Relaxed structures: amorphous C63H37 at 1.638 g/cm³

A learned potential made each cell by melting and quenching, and DFT then relaxed it at 0 K.

A cell of the glass, at a fixed density (C85H50), relaxed in r2SCAN+rVV10:
135
Lattice="10.2791 0 0 0 10.2791 0 0 0 10.2791" pbc="T T T"
C 4.008 1.988 0.009
H 8.791 2.125 0.053
H 0.644 5.5 0.057
C 1.131 10.239 0.427
C 2.615 0.157 0.69
C 0.095 0.921 0.985
C 6.286 6.031 1.008
C 3.132 9.039 1.002
H 8.735 4.677 1.066
H 2.538 5.034 1.072
C 4.882 6.455 1.122
H 0.584 1.803 1.419
C 3.715 2.142 1.403
H 7.465 1.491 1.64
C 2.946 1.07 1.83
C 8.501 5.392 1.847
H 5.474 0.452 2.011
C 2.689 5.636 1.968
C 7.246 6.045 2.006
C 9.704 0.068 2.076
H 0.425 4.217 2.083
H 4.634 3.984 2.163
C 4.072 6.092 2.16
H 6.705 8.558 2.177
C 2.722 8.676 2.271
H 0.081 9.525 2.321
C 4.405 2.954 2.397
H 2.656 7.646 2.527
C 7.472 1.069 2.658
C 8.52 10.267 2.703
C 9.385 5.698 2.814
C 1.684 5.757 2.849
C 0.415 4.974 2.877
C 5.919 0.809 2.952
C 2.758 0.642 3.129
H 4.522 5.849 3.125
C 6.944 8.329 3.227
C 2.334 9.606 3.25
C 5.468 2.242 3.278
C 7.26 6.797 3.325
C 7.801 2.185 3.634
H 0.072 8.171 3.629
C 8.265 9.059 3.555
H 1.808 6.409 3.703
H 0.397 4.417 3.829
C 8.745 6.625 3.823
C 4.124 2.61 3.855
C 9.313 8.034 3.914
H 9.897 1.998 4.043
C 6.62 2.84 3.956
H 6.567 6.319 4.033
C 5.831 8.858 4.1
C 5.429 10.133 4.056
H 1.959 9.256 4.2
C 3.341 1.377 4.288
C 8.964 2.484 4.307
H 3.287 7.91 4.397
H 2.027 4.147 4.587
H 0.077 0.114 4.814
C 4.106 3.731 4.847
H 8.779 6.14 4.808
H 5.427 8.192 4.855
C 4.457 0.5 5.045
H 2.581 1.64 5.034
C 8.757 8.932 5.004
C 6.535 3.617 5.103
C 2.929 4.419 5.111
C 2.975 7.848 5.427
H 5.064 1.287 5.515
C 8.927 3.311 5.462
C 5.271 4.111 5.525
C 9.656 10.014 5.56
C 2.102 6.729 5.834
H 7.286 7.499 5.808
H 9.055 0.571 5.928
C 7.674 3.856 5.892
C 2.956 5.547 5.933
H 0.376 7.874 6.045
H 0.684 2.92 6.102
C 0.815 6.895 6.114
C 7.899 8.352 6.104
C 10.054 3.48 6.295
C 3.957 10.035 6.272
H 0.184 6.066 6.388
C 3.451 8.68 6.393
H 10.233 9.645 6.417
H 7.234 9.124 6.504
C 5.198 4.962 6.651
C 4.053 5.771 6.78
H 8.546 8.018 6.925
C 7.547 4.601 7.124
C 3.873 0.522 7.41
H 4.14 1.576 7.352
C 9.95 4.28 7.421
C 6.269 5.077 7.569
C 3.5 8.092 7.728
C 8.741 4.923 7.768
C 4.029 6.776 7.806
H 9.639 2 8.03
H 1.944 2.735 8.418
H 6.827 8.196 8.439
H 0.632 0.904 8.494
C 0.525 4.26 8.567
H 8.744 5.641 8.572
C 3.451 0.035 8.683
C 0.062 1.771 8.833
H 0.489 6.392 8.789
C 5.918 5.622 8.864
C 3.432 8.88 8.867
C 1.041 2.954 9.02
C 4.734 6.451 8.968
H 7.147 2.667 9.067
H 5.464 0.1 9.209
C 6.386 0.656 9.172
C 6.278 2.036 9.244
H 1.999 5.601 9.229
C 0.9 5.503 9.266
C 7.298 8.606 9.339
C 7.495 10.102 9.299
C 8.797 0.088 9.644
C 8.65 8.076 9.629
C 3.349 0.806 9.832
C 5.145 2.656 9.776
H 8.88 7.043 9.839
H 1.252 8.304 9.808
C 9.515 9.118 9.778
H 1.415 3.029 10.048
H 7.619 5.008 9.954
C 6.671 5.514 10.015
C 9.498 1.333 10.054
H 5.284 3.673 10.124
C 0.639 9.147 10.091
C 4.338 7.049 10.189
C 3.597 8.269 10.175
H 6.599 8.363 10.156

A cell of the glass, at a fixed density (C85H50), relaxed in r2SCAN+rVV10:
135
Lattice="10.2791 0 0 0 10.2791 0 0 0 10.2791" pbc="T T T"
H 0.678 4.312 0.109
C 7.793 6.485 0.068
C 3.879 7.142 0.173
H 4.847 7.657 0.219
H 2.26 8.658 0.174
C 1.261 1.196 0.302
H 6.406 4.408 0.276
H 0.962 2.204 0.616
H 8.412 4.514 0.721
H 3.996 6.215 0.749
C 2.789 7.962 0.822
C 4.876 2.462 0.905
C 3.458 1.958 0.999
C 0.909 4.694 1.101
C 5.984 4.596 1.239
H 0.562 5.725 1.162
H 6.947 8.998 1.192
H 5.545 1.69 1.33
H 1.988 4.648 1.264
C 7.066 6.827 1.269
H 8.795 0.051 1.583
C 1.166 0.395 1.656
C 5.075 3.704 1.687
H 0.408 4.089 1.861
C 6.276 5.817 1.881
C 7.097 8.208 1.936
C 0.41 9.435 2.044
C 9.293 9.462 2.002
C 2.352 7.783 2.081
C 2.876 2.042 2.28
C 8.54 8.371 2.407
C 1.039 8.242 2.549
C 1.867 1.059 2.628
H 2.853 7.032 2.69
H 5.464 0.151 2.847
C 4.352 3.885 2.878
C 5.506 6.041 3.043
C 6.093 8.417 3.035
C 9.16 7.339 3.108
C 3.362 2.977 3.257
C 0.254 7.267 3.265
H 1.545 5.534 3.418
H 5.776 2.09 3.547
H 8.552 6.528 3.477
C 4.649 5.059 3.609
C 5.429 7.357 3.558
C 5.875 9.766 3.632
H 7.437 4.147 3.707
H 6.86 10.198 3.843
H 7.379 1.546 3.99
C 1.769 0.793 4.1
C 0.887 6.112 4.085
H 9.327 4.942 4.213
C 6.536 2.176 4.325
H 2.487 0.002 4.376
H 0.789 0.379 4.358
C 7.077 3.532 4.52
C 2.775 3.067 4.588
H 7.202 6.409 4.73
C 4.575 7.545 4.656
H 9.187 9.689 4.699
C 10.251 5.093 4.764
H 1.58 6.57 4.791
C 4.004 5.258 4.85
C 4.975 9.869 4.857
C 2.048 1.978 4.974
C 4.213 8.795 5.166
H 7.187 8.797 5.255
C 3.067 4.307 5.39
C 4.078 6.527 5.417
H 4.062 1.33 5.658
C 6.083 1.732 5.705
H 2.149 8.566 5.723
C 9.199 9.365 5.743
C 0.055 4.233 5.828
C 7.49 6.305 5.76
H 9.996 8.624 5.839
C 4.964 0.721 5.863
H 9.466 3.589 5.935
C 7.127 3.807 5.858
H 1.688 1.879 5.985
C 7.822 8.777 6.137
C 3.135 8.585 6.213
C 2.308 4.763 6.442
C 7.496 5.052 6.45
H 9.462 10.224 6.364
C 6.57 2.654 6.571
C 7.789 7.354 6.596
C 3.441 7.042 6.668
C 1.126 3.99 6.799
H 1.296 6.555 6.769
H 7.362 9.443 6.868
C 2.27 6.143 7.088
C 3.259 9.652 7.219
H 5.398 9.49 7.335
C 4.639 10.271 7.26
H 6.477 2.635 7.639
H 9.731 2.033 7.683
C 1.251 3.137 7.849
C 7.828 5.345 7.779
H 4.888 3.724 7.949
C 7.94 6.767 7.924
C 4.281 7.119 7.925
H 5.287 7.524 7.918
H 0.372 8.001 8.215
C 2.439 10.212 8.171
H 2.229 3.131 8.329
C 0.201 2.275 8.449
C 4.567 0.832 8.484
C 2.281 6.136 8.645
C 0.189 8.999 8.59
C 1.056 10.05 8.563
H 8.289 3.504 8.725
C 8.14 4.557 8.882
C 3.228 0.866 8.995
C 4.803 3.681 9.027
H 2.282 5.117 9.043
C 3.559 6.829 9.014
C 5.639 1.385 9.149
H 1.395 6.605 9.084
C 9.198 9.433 9.121
H 9.956 2.915 9.166
C 7.914 7.328 9.185
C 0.423 0.957 9.285
C 7.964 8.784 9.251
H 5.858 9.06 9.34
C 6.824 9.55 9.331
C 6.868 0.678 9.391
C 9.273 0.503 9.486
H 4.384 4.553 9.512
C 8.125 1.257 9.683
C 5.218 2.634 9.748
H 8.17 2.3 9.965
C 8.186 5.122 10.13
C 2.748 1.336 10.235

A cell of the glass, at a fixed density (C85H50), relaxed in r2SCAN+rVV10:
135
Lattice="10.2791 0 0 0 10.2791 0 0 0 10.2791" pbc="T T T"
C 1.784 5.458 0.079
H 10.197 8.423 0.087
H 8.861 1.813 0.225
C 0.8 6.598 0.338
H 3.022 9.988 0.378
C 1.689 1.394 0.499
C 7.876 7.036 0.534
C 0.162 3.256 0.58
H 8.783 5.125 0.619
H 4.57 6.569 0.602
C 6.866 9.251 0.644
H 3.109 7.539 0.811
C 2.579 0.457 1.012
H 3.22 3.246 1.207
C 8.757 6.032 1.217
C 3.678 6.703 1.223
C 7.651 8.228 1.193
C 6.784 0.213 1.253
C 1.01 2.278 1.341
H 9.839 3.851 1.256
C 2.837 5.424 1.271
C 3.705 4.191 1.424
H 5.006 1.982 1.566
C 10.226 6.427 1.589
H 9.373 0.094 1.732
C 5.629 2.804 1.927
C 4.985 4.091 1.885
C 7.452 1.124 1.99
H 0.314 5.527 2.108
H 8.159 8.428 2.127
H 1.734 8.56 2.095
H 5.56 4.98 2.151
H 2.239 5.448 2.199
H 8.267 5.75 2.165
H 4.011 6.982 2.22
C 6.908 2.452 2.262
C 2.913 0.512 2.351
C 8.746 0.571 2.484
H 7.619 3.19 2.626
C 1.273 2.283 2.73
C 0.012 7.485 2.654
C 0.934 8.443 2.823
H 3.666 10.117 2.756
H 5.479 8.345 2.917
H 6.718 7.105 3.142
C 2.299 1.42 3.194
H 10.061 3.751 3.378
H 9.547 7.364 3.447
C 5.913 7.652 3.64
C 0.687 3.225 3.666
C 9.031 0.396 3.815
H 5.168 6.89 3.909
C 0.913 9.246 4.049
H 7.224 3.957 4.311
H 5.822 0.055 4.409
H 8.304 0.839 4.488
C 10.115 10.012 4.499
C 2.798 1.593 4.588
H 3.834 1.256 4.67
H 7.413 5.731 4.75
C 1.39 3.63 4.796
H 3.468 7.655 4.844
C 6.359 8.343 4.87
C 2.663 3.005 4.986
C 7.629 4.696 4.993
C 1.766 8.975 5.208
C 6.211 9.636 5.152
H 2.205 1 5.3
H 4.701 3.258 5.337
H 9.211 3.368 5.368
C 3.727 3.732 5.397
C 2.836 8.199 5.535
H 5.607 4.849 5.647
H 6.774 7.707 5.646
C 8.906 4.353 5.68
C 1.123 4.754 5.689
C 3.633 5.033 5.95
C 10.084 5.158 6.048
C 10.177 10.029 6.021
C 2.269 5.463 6.221
C 4.974 5.502 6.224
H 8.968 2.197 6.38
C 1.086 9.46 6.402
C 7.599 4.376 6.501
C 8.846 9.974 6.622
C 6.446 10.16 6.559
C 7.788 0.546 6.711
C 7.958 1.95 6.675
H 8.542 8.932 6.652
H 4.34 10.269 6.737
C 5.216 0.58 6.97
C 7.13 3.001 6.986
C 9.861 6.181 6.97
C 1.977 6.596 6.989
C 2.833 7.846 7.036
C 5.773 6.216 7.099
C 7.247 5.677 7.231
H 6.486 9.252 7.182
C 8.489 6.55 7.406
C 0.696 6.867 7.459
H 8.301 7.61 7.483
C 4.961 1.755 7.623
C 1.779 8.922 7.648
C 5.889 2.853 7.757
H 10.208 1.947 7.884
C 4.103 7.963 7.898
C 5.33 7.257 8.003
H 10.021 8.613 8.235
C 3.642 1.904 8.262
C 0.672 8.051 8.38
C 2.717 9.845 8.356
C 2.625 0.976 8.506
C 5.523 3.901 8.616
C 7.868 5.852 8.609
C 3.927 9.167 8.636
C 3.247 3.194 8.785
H 9.999 0.548 8.926
C 0.05 1.591 8.908
H 6.266 4.61 8.913
C 4.236 4.167 8.992
H 8.422 5 8.986
H 0.41 4.477 9.112
C 6.235 7.648 9.099
C 1.528 1.692 9.274
C 1.971 3.129 9.281
H 8.854 3.127 9.359
H 4.035 5.128 9.431
H 2.33 5.756 9.458
C 4.949 9.675 9.456
C 7.274 6.802 9.552
C 6.026 8.88 9.794
C 9.513 2.446 9.908
C 1.078 4.13 9.924
C 0.563 7.699 9.865
H 4.828 0.344 9.969

A cell of the glass, at a fixed density (C85H50), relaxed in r2SCAN+rVV10:
135
Lattice="10.2791 0 0 0 10.2791 0 0 0 10.2791" pbc="T T T"
H 2.943 6.506 0.042
H 9.423 1.307 0.108
C 2.34 3.221 0.063
C 10.19 6.361 0.102
C 6.866 2.265 0.298
H 5.671 7.416 0.327
C 1.363 4.289 0.426
C 1.869 8.729 0.422
C 1.034 9.89 0.419
C 3.976 0.532 0.49
H 8.737 3.41 0.455
C 7.725 6.79 0.467
H 8.332 8.77 0.903
H 7.432 5.896 1.045
C 5.087 9.968 0.999
C 9.466 0.954 1.137
C 7.062 1.337 1.248
C 2.52 2.398 1.192
C 0.217 7.121 1.267
H 4.82 8.945 1.258
C 0.269 0.088 1.439
C 3.416 1.319 1.489
C 1.506 7.761 1.497
C 8.124 7.861 1.494
C 6.244 0.155 1.554
C 0.866 3.914 1.736
H 9.35 4.977 1.681
C 8.355 1.103 1.904
C 1.627 2.802 2.198
C 9.468 7.52 2.165
C 9.928 4.276 2.262
H 4.558 7.199 2.312
H 0.385 9.972 2.443
H 2.857 5.424 2.532
H 7.517 4.76 2.61
C 7.146 8.259 2.559
C 1.898 7.981 2.767
C 6.911 9.733 2.765
C 3.53 0.869 2.872
C 4.733 6.36 2.978
H 2.767 8.582 3.015
H 4.287 0.133 3.094
C 3.769 5.371 3.118
C 8.092 0.395 3.167
C 1.548 2.124 3.393
H 7.199 3.236 3.434
C 9.249 3.78 3.364
C 7.824 4.142 3.453
C 9.835 7.713 3.499
H 6.171 9.797 3.567
H 8.944 10.146 3.58
C 5.914 6.343 3.74
C 6.825 7.468 3.674
C 2.585 1.196 3.824
C 0.997 7.523 3.809
H 7.722 1.085 3.938
C 3.938 4.365 4.063
H 3.172 3.615 4.195
C 0.6 2.257 4.413
C 9.73 3.035 4.455
C 6.118 5.238 4.604
C 9.011 8.132 4.598
C 5.122 4.289 4.79
C 7.554 4.865 4.764
H 8.147 5.795 4.775
C 7.606 8.028 4.782
C 1.454 6.973 4.947
H 5.044 8.169 4.917
H 2.517 6.868 5.127
H 4.388 9.802 5.128
C 2.26 0.817 5.209
H 5.318 3.425 5.424
C 1.037 1.445 5.497
C 4.846 8.954 5.644
C 9.035 3.134 5.736
H 0.774 6.582 5.689
C 9.572 8.81 5.747
C 8.029 4.042 5.886
H 0.343 9.014 5.873
C 7.307 8.791 5.985
H 2.576 4.306 6.075
C 6.118 9.382 6.307
H 7.462 1.402 6.418
C 2.972 0.466 6.495
H 9.181 6.195 6.466
H 3.354 2.511 6.599
H 4.974 6.635 6.648
C 8.567 9.192 6.575
C 0.372 1.563 6.733
C 3.96 8.441 6.74
C 9.607 2.426 6.876
H 7.673 4.275 6.875
H 1.958 5.61 7.045
H 1.191 4.005 7.117
C 2.141 4.535 7.051
H 1.927 8.949 7.078
C 6.773 1.29 7.247
C 3.327 1.589 7.165
C 4.247 7.204 7.228
C 6.042 0.17 7.297
C 2.907 9.423 7.259
C 9.429 6.391 7.498
H 8.662 9.739 7.503
H 0.757 1.066 7.618
H 6.169 3.282 7.659
H 0.067 6.935 7.701
H 5.284 0.046 8.063
C 6.673 2.457 8.191
C 9.229 2.787 8.228
C 3.056 4.203 8.193
H 7.653 5.595 8.258
C 3.793 6.561 8.412
C 8.619 6.027 8.499
C 3.268 1.729 8.594
C 8.012 2.927 8.743
C 3.919 5.111 8.675
C 3.072 9.594 8.771
H 10.071 3.003 8.888
H 1.075 5.275 8.865
C 2.901 2.99 9.046
H 6.19 6.458 9.243
C 3.395 0.505 9.382
H 5.515 1.145 9.447
H 6.715 8.137 9.369
C 5.893 2.151 9.482
C 3.181 7.154 9.48
H 5.06 2.836 9.61
H 4.481 4.851 9.575
H 0.934 0.125 9.743
C 2.755 8.483 9.651
C 0.851 5.316 9.918
C 8.895 6.38 9.865
C 6.512 7.227 9.943
C 7.815 3.33 10.169
H 7.285 4.295 10.2

A cell of the glass, at a fixed density (C86H50), relaxed in r2SCAN+rVV10:
136
Lattice="10.3173 0 0 0 10.3173 0 0 0 10.3173" pbc="T T T"
C 4.329 4.443 0.018
C 4.708 8.767 0.043
C 2.541 2.53 0.095
C 9.888 7.011 0.117
H 5.196 0.921 0.223
C 0.415 0.271 0.326
C 0.41 1.756 0.286
C 7.266 1.108 0.517
C 8.838 3.016 0.549
H 2.228 5.275 0.499
H 9.694 10.299 0.556
C 5.994 0.304 0.681
C 1.312 2.789 0.735
C 2.217 9.049 0.841
C 7.468 2.576 0.85
C 1.23 5.325 0.927
H 8.089 0.564 0.979
C 8.479 8.483 1.136
C 0.705 3.941 1.183
C 4.365 5.026 1.234
C 1.263 9.891 1.332
C 6.561 3.378 1.435
C 9.594 3.829 1.431
C 9.514 7.639 1.375
C 4.411 9.047 1.374
H 5.576 2.94 1.599
C 5.586 5.577 1.798
H 1.287 5.981 1.806
C 6.683 4.776 1.916
H 3.515 4.976 1.912
H 3.131 7.41 1.942
C 3.102 8.513 1.931
H 7.922 9.011 1.898
C 5.353 10.071 1.971
H 5.584 6.564 2.257
H 9.951 7.425 2.338
H 2.712 1.636 2.397
H 4.809 0.509 2.548
H 8.913 0.989 2.505
C 9.109 4.514 2.542
H 6.096 9.621 2.646
C 7.849 5.114 2.748
C 1.293 9.834 2.796
H 2.198 3.881 3.11
C 2.414 9.048 3.167
H 7.029 2.304 3.265
C 2.938 1.956 3.402
H 0.726 5.064 3.411
C 8.821 1.239 3.552
C 10.023 4.811 3.682
C 2.659 3.19 3.809
C 7.967 6.003 3.842
H 5.581 3.492 3.859
C 7.775 2.005 3.981
C 0.605 10.27 4.034
H 3.375 1.222 4.072
H 5.166 5.749 4.065
H 9.85 6.897 4.193
H 10.092 3.896 4.293
C 7.198 7.036 4.301
C 9.802 0.729 4.436
H 2.826 5.73 4.397
C 9.366 5.944 4.455
C 2.47 8.924 4.604
C 5.454 3.756 4.913
C 6.823 8.017 4.947
C 4.901 5.224 4.975
H 5.47 9.602 4.975
C 1.369 9.691 5.08
C 2.992 3.693 5.201
C 3.362 5.178 5.179
C 7.674 2.494 5.315
H 4.118 7.685 5.261
C 4.284 3.044 5.52
C 3.274 8.29 5.572
C 6.183 9.052 5.584
H 5.82 1.119 5.698
C 6.705 3.45 5.714
C 9.577 1.005 5.842
H 5.382 5.773 5.787
H 0.899 7.035 5.849
H 1.404 2.367 5.86
C 9.588 5.764 5.928
H 3.094 5.65 6.124
C 8.584 1.94 6.265
C 2.042 3.135 6.301
C 1.092 9.835 6.438
C 4.189 2.11 6.495
H 8.984 5.027 6.454
C 0.344 6.336 6.478
C 5.165 1.107 6.561
H 1.396 3.894 6.738
C 0.044 0.374 6.838
C 3.015 8.422 6.95
C 6.198 9.322 6.941
C 6.77 3.928 7.023
C 2.973 2.441 7.35
H 6.096 4.719 7.335
C 5.368 0.068 7.403
C 1.919 9.192 7.39
H 8.034 8.567 7.503
C 8.485 2.326 7.641
H 1.98 5.734 7.653
H 6.792 7.396 7.736
H 4.917 7.772 7.686
H 2.481 1.59 7.83
C 0.971 6.133 7.812
H 4.208 4.13 7.899
C 7.002 8.471 7.869
C 7.614 3.377 7.967
C 3.884 7.762 8.01
H 3.634 6.688 8.065
C 10.184 0.649 8.216
H 1.136 7.117 8.247
C 3.531 3.405 8.348
H 4.864 0.01 8.361
H 9.138 7.339 8.379
C 9.326 1.705 8.623
H 9.546 5.105 8.597
C 1.609 9.353 8.777
H 0.74 4.267 8.896
C 0.28 5.257 8.861
H 7.581 3.756 8.981
C 0.623 10.232 9.174
C 7.034 8.904 9.314
C 9.099 7.621 9.417
C 3.71 8.312 9.403
C 3.4 3.492 9.697
H 5.204 4.635 9.713
H 7.472 1.008 9.763
C 2.474 8.793 9.778
C 9.585 2.25 9.908
C 8.213 8.509 10.001
C 5.976 9.392 10.073
C 0.353 5.922 10.208
H 2.787 1.481 10.25
